Relaxed structures from a DFT study of these cases:
- Ti in place of one Ni atom 0.1 Å below the Ni/Si-terminated NiSi(010) surface; axes b < a < c
- Ti in place of one Ni atom 1.6 Å below the Ni/Si-terminated NiSi(010) surface; axes b < a < c
- Ti in place of one Ni atom 3.3 Å below the Ni/Si-terminated NiSi(010) surface; axes b < a < c
- Ti in place of one Ni atom 5.0 Å below the Ni/Si-terminated NiSi(010) surface; axes b < a < c

They can include metastable forms, forms that only their symmetry keeps from distorting, and reference structures, such as a clean host or a free molecule. Many lattices were held, and may come from another functional. Learned potentials proposed many of the starting structures, and made any amorphous part.

A slab (27 Ni, 28 Si and 1 Ti atoms), relaxed in rev-vdW-DF2 with the first 16 atoms held:
56
Lattice="7.6088 0 0 -0.6272 7.5829 0 0 0 23.6" pbc="T T F"
Ni 6.301 1.15 5.5
Ni 0.941 2.583 5.5
Si 3.208 2.787 5.5
Si 6.317 3.427 5.5
Ni 2.183 4.942 5.5
Ni 4.431 6.374 5.5
Si 6.699 6.578 5.5
Si 2.199 7.218 5.5
Si 4.782 0.365 7.181
Si 0.283 1.005 7.181
Ni 2.55 1.209 7.181
Ni 4.799 2.641 7.181
Si 0.664 4.156 7.181
Si 3.774 4.796 7.181
Ni 6.041 5 7.181
Ni 0.681 6.433 7.181
Si 3.195 2.785 8.839
Si 6.324 3.414 8.836
Si 6.691 6.587 8.839
Si 2.201 7.205 8.837
Ni 6.295 1.142 8.874
Ni 0.931 2.571 8.872
Ni 2.169 4.93 8.866
Ni 4.422 6.364 8.876
Si 4.759 0.374 10.516
Si 0.296 0.994 10.532
Ni 2.556 1.205 10.525
Ni 4.799 2.648 10.523
Si 0.649 4.152 10.537
Si 3.763 4.754 10.516
Ni 6.049 4.999 10.507
Ni 0.682 6.439 10.523
Ni 4.438 6.33 12.111
Ni 6.314 1.155 12.172
Ni 0.913 2.581 12.226
Si 3.176 2.77 12.21
Si 6.315 3.442 12.209
Ni 2.162 4.932 12.19
Si 6.72 6.61 12.216
Si 2.172 7.211 12.229
Si 4.782 0.288 13.737
Ni 4.803 2.584 13.813
Si 3.807 4.705 13.834
Ni 6.06 5.058 13.849
Ni 2.546 1.187 13.924
Si 0.652 4.227 13.893
Si 0.162 1.065 14.024
Ni 0.666 6.507 13.967
Ni 0.928 2.637 15.42
Ni 2.234 4.863 15.408
Ni 4.39 6.28 15.384
Si 6.366 3.544 15.523
Si 6.576 6.751 15.548
Si 2.339 7.176 15.561
Si 3.299 2.78 15.67
Ti 5.576 1.231 15.924

A slab (27 Ni, 28 Si and 1 Ti atoms), relaxed in rev-vdW-DF2 with the first 16 atoms held:
56
Lattice="7.6088 0 0 -0.6272 7.5829 0 0 0 23.6" pbc="T T F"
Ni 6.301 1.15 5.5
Ni 0.941 2.583 5.5
Si 3.208 2.787 5.5
Si 6.317 3.427 5.5
Ni 2.183 4.942 5.5
Ni 4.431 6.374 5.5
Si 6.699 6.578 5.5
Si 2.199 7.218 5.5
Si 4.782 0.365 7.181
Si 0.283 1.005 7.181
Ni 2.55 1.209 7.181
Ni 4.799 2.641 7.181
Si 0.664 4.156 7.181
Si 3.774 4.796 7.181
Ni 6.041 5 7.181
Ni 0.681 6.433 7.181
Si 3.184 2.784 8.829
Si 6.327 3.422 8.837
Si 6.698 6.588 8.846
Si 2.198 7.206 8.845
Ni 6.293 1.14 8.872
Ni 0.926 2.572 8.877
Ni 2.17 4.931 8.87
Ni 4.424 6.365 8.875
Si 4.743 0.361 10.526
Si 0.28 0.984 10.54
Ni 2.55 1.193 10.543
Ni 4.799 2.64 10.484
Si 0.642 4.176 10.533
Si 3.762 4.771 10.529
Ni 6.04 5.017 10.508
Ni 0.693 6.456 10.551
Ni 6.267 1.128 12.173
Ni 0.933 2.587 12.171
Si 3.22 2.762 12.153
Si 6.329 3.409 12.159
Ni 2.163 4.962 12.199
Ni 4.415 6.354 12.163
Si 6.692 6.589 12.222
Si 2.175 7.288 12.358
Si 3.792 4.707 13.785
Ni 6.077 4.972 13.822
Si 4.789 0.276 13.915
Si 0.17 1.073 13.917
Ni 4.857 2.658 13.864
Si 0.628 4.107 13.894
Ni 0.631 6.457 13.958
Ti 2.569 1.606 14.38
Ni 2.181 4.784 15.384
Ni 6.168 1.124 15.482
Ni 4.437 6.038 15.5
Si 6.595 6.672 15.519
Ni 0.636 2.677 15.607
Si 2.356 7.036 15.575
Si 6.16 3.568 15.741
Si 3.778 3.315 16.022

A slab (27 Ni, 28 Si and 1 Ti atoms), relaxed in rev-vdW-DF2 with the first 16 atoms held:
56
Lattice="7.6088 0 0 -0.6272 7.5829 0 0 0 23.6" pbc="T T F"
Ni 6.301 1.15 5.5
Ni 0.941 2.583 5.5
Si 3.208 2.787 5.5
Si 6.317 3.427 5.5
Ni 2.183 4.942 5.5
Ni 4.431 6.374 5.5
Si 6.699 6.578 5.5
Si 2.199 7.218 5.5
Si 4.782 0.365 7.181
Si 0.283 1.005 7.181
Ni 2.55 1.209 7.181
Ni 4.799 2.641 7.181
Si 0.664 4.156 7.181
Si 3.774 4.796 7.181
Ni 6.041 5 7.181
Ni 0.681 6.433 7.181
Si 3.186 2.786 8.831
Si 6.321 3.419 8.841
Si 6.698 6.588 8.845
Si 2.2 7.207 8.844
Ni 6.291 1.141 8.875
Ni 0.928 2.574 8.869
Ni 2.169 4.931 8.868
Ni 4.423 6.365 8.88
Si 4.739 0.37 10.525
Si 0.301 0.983 10.521
Ni 2.553 1.2 10.541
Ni 4.78 2.644 10.502
Si 0.647 4.165 10.536
Si 3.753 4.764 10.534
Ni 6.043 5.013 10.502
Ni 0.7 6.45 10.544
Ni 6.305 1.141 12.134
Si 6.329 3.416 12.148
Ni 4.438 6.351 12.131
Ni 0.923 2.575 12.201
Si 3.183 2.75 12.209
Ni 2.146 4.965 12.201
Si 6.722 6.582 12.229
Si 2.139 7.271 12.356
Si 4.812 0.333 13.774
Ni 4.813 2.71 13.809
Si 3.79 4.787 13.789
Ni 6.058 4.989 13.798
Si 0.599 4.134 13.899
Si 0.171 1.044 13.958
Ni 0.6 6.471 14.046
Ti 2.631 1.381 14.465
Ni 6.054 1.251 15.401
Ni 2.2 4.632 15.387
Si 6.257 6.715 15.416
Ni 0.628 2.657 15.557
Si 2.671 6.803 15.596
Si 6.181 3.583 15.764
Ni 4.569 5.265 15.914
Si 3.76 3.05 16.036

A slab (27 Ni, 28 Si and 1 Ti atoms), relaxed in rev-vdW-DF2 with the first 16 atoms held:
56
Lattice="7.6088 0 0 -0.6272 7.5829 0 0 0 23.6" pbc="T T F"
Ni 6.301 1.15 5.5
Ni 0.941 2.583 5.5
Si 3.208 2.787 5.5
Si 6.317 3.427 5.5
Ni 2.183 4.942 5.5
Ni 4.431 6.374 5.5
Si 6.699 6.578 5.5
Si 2.199 7.218 5.5
Si 4.782 0.365 7.181
Si 0.283 1.005 7.181
Ni 2.55 1.209 7.181
Ni 4.799 2.641 7.181
Si 0.664 4.156 7.181
Si 3.774 4.796 7.181
Ni 6.041 5 7.181
Ni 0.681 6.433 7.181
Ni 6.268 1.149 8.817
Si 6.332 3.432 8.841
Si 6.69 6.574 8.828
Si 2.224 7.193 8.833
Ni 0.931 2.587 8.946
Si 3.205 2.788 8.859
Ni 2.171 4.925 8.876
Ni 4.428 6.352 8.865
Si 0.237 0.898 10.417
Si 4.774 0.373 10.524
Ni 2.576 1.178 10.497
Ni 4.853 2.656 10.519
Si 3.787 4.787 10.532
Ni 6.038 5.043 10.518
Ni 0.689 6.428 10.531
Si 0.633 4.173 10.6
Ni 6.309 1.125 12.238
Si 3.376 2.79 12.246
Si 6.3 3.485 12.249
Ni 2.238 4.933 12.225
Ni 4.418 6.402 12.212
Si 6.711 6.587 12.247
Si 2.177 7.239 12.248
Ti 0.982 2.339 12.314
Si 0.64 4.252 13.898
Si 4.82 0.348 13.981
Ni 2.588 1.119 14.015
Ni 4.85 2.649 13.969
Si 3.799 4.827 13.951
Ni 6.036 5.073 13.955
Ni 0.663 6.471 13.979
Si 0.154 0.858 14.165
Ni 0.932 2.584 15.338
Si 3.163 2.833 15.513
Si 6.441 3.409 15.545
Ni 2.167 4.893 15.498
Ni 4.41 6.33 15.573
Si 2.3 7.138 15.631
Ni 6.173 1.123 15.668
Si 6.662 6.6 15.773

A slab (27 Ni, 28 Si and 1 Ti atoms), relaxed in rev-vdW-DF2 with the first 16 atoms held:
56
Lattice="7.6088 0 0 -0.6272 7.5829 0 0 0 23.6" pbc="T T F"
Ni 6.301 1.15 5.5
Ni 0.941 2.583 5.5
Si 3.208 2.787 5.5
Si 6.317 3.427 5.5
Ni 2.183 4.942 5.5
Ni 4.431 6.374 5.5
Si 6.699 6.578 5.5
Si 2.199 7.218 5.5
Si 4.782 0.365 7.181
Si 0.283 1.005 7.181
Ni 2.55 1.209 7.181
Ni 4.799 2.641 7.181
Si 0.664 4.156 7.181
Si 3.774 4.796 7.181
Ni 6.041 5 7.181
Ni 0.681 6.433 7.181
Si 3.219 2.884 8.734
Si 6.308 3.413 8.846
Si 6.685 6.566 8.847
Ni 6.237 1.128 8.866
Ni 0.896 2.595 8.852
Ni 2.159 4.945 8.893
Ni 4.437 6.32 8.872
Si 2.214 7.2 8.881
Si 4.77 0.304 10.573
Si 0.109 0.97 10.573
Ti 2.497 1.43 10.616
Ni 4.776 2.662 10.579
Si 0.657 4.127 10.58
Si 3.763 4.782 10.573
Ni 6.054 4.961 10.574
Ni 0.621 6.438 10.569
Si 2.229 7.15 12.242
Ni 6.226 1.137 12.279
Ni 0.9 2.615 12.308
Si 6.292 3.425 12.323
Ni 2.174 4.918 12.268
Ni 4.443 6.307 12.282
Si 6.683 6.555 12.292
Si 3.287 2.9 12.462
Ni 2.551 1.177 13.83
Si 0.268 0.987 13.932
Si 4.787 0.369 13.985
Si 0.647 4.175 13.979
Si 3.785 4.823 14.025
Ni 6.049 5.005 14.015
Ni 0.663 6.437 13.964
Ni 4.833 2.657 14.087
Ni 6.309 1.12 15.541
Ni 0.929 2.522 15.479
Ni 2.146 4.914 15.531
Si 3.143 2.806 15.614
Ni 4.399 6.384 15.556
Si 6.675 6.65 15.638
Si 2.244 7.22 15.571
Si 6.445 3.409 15.661
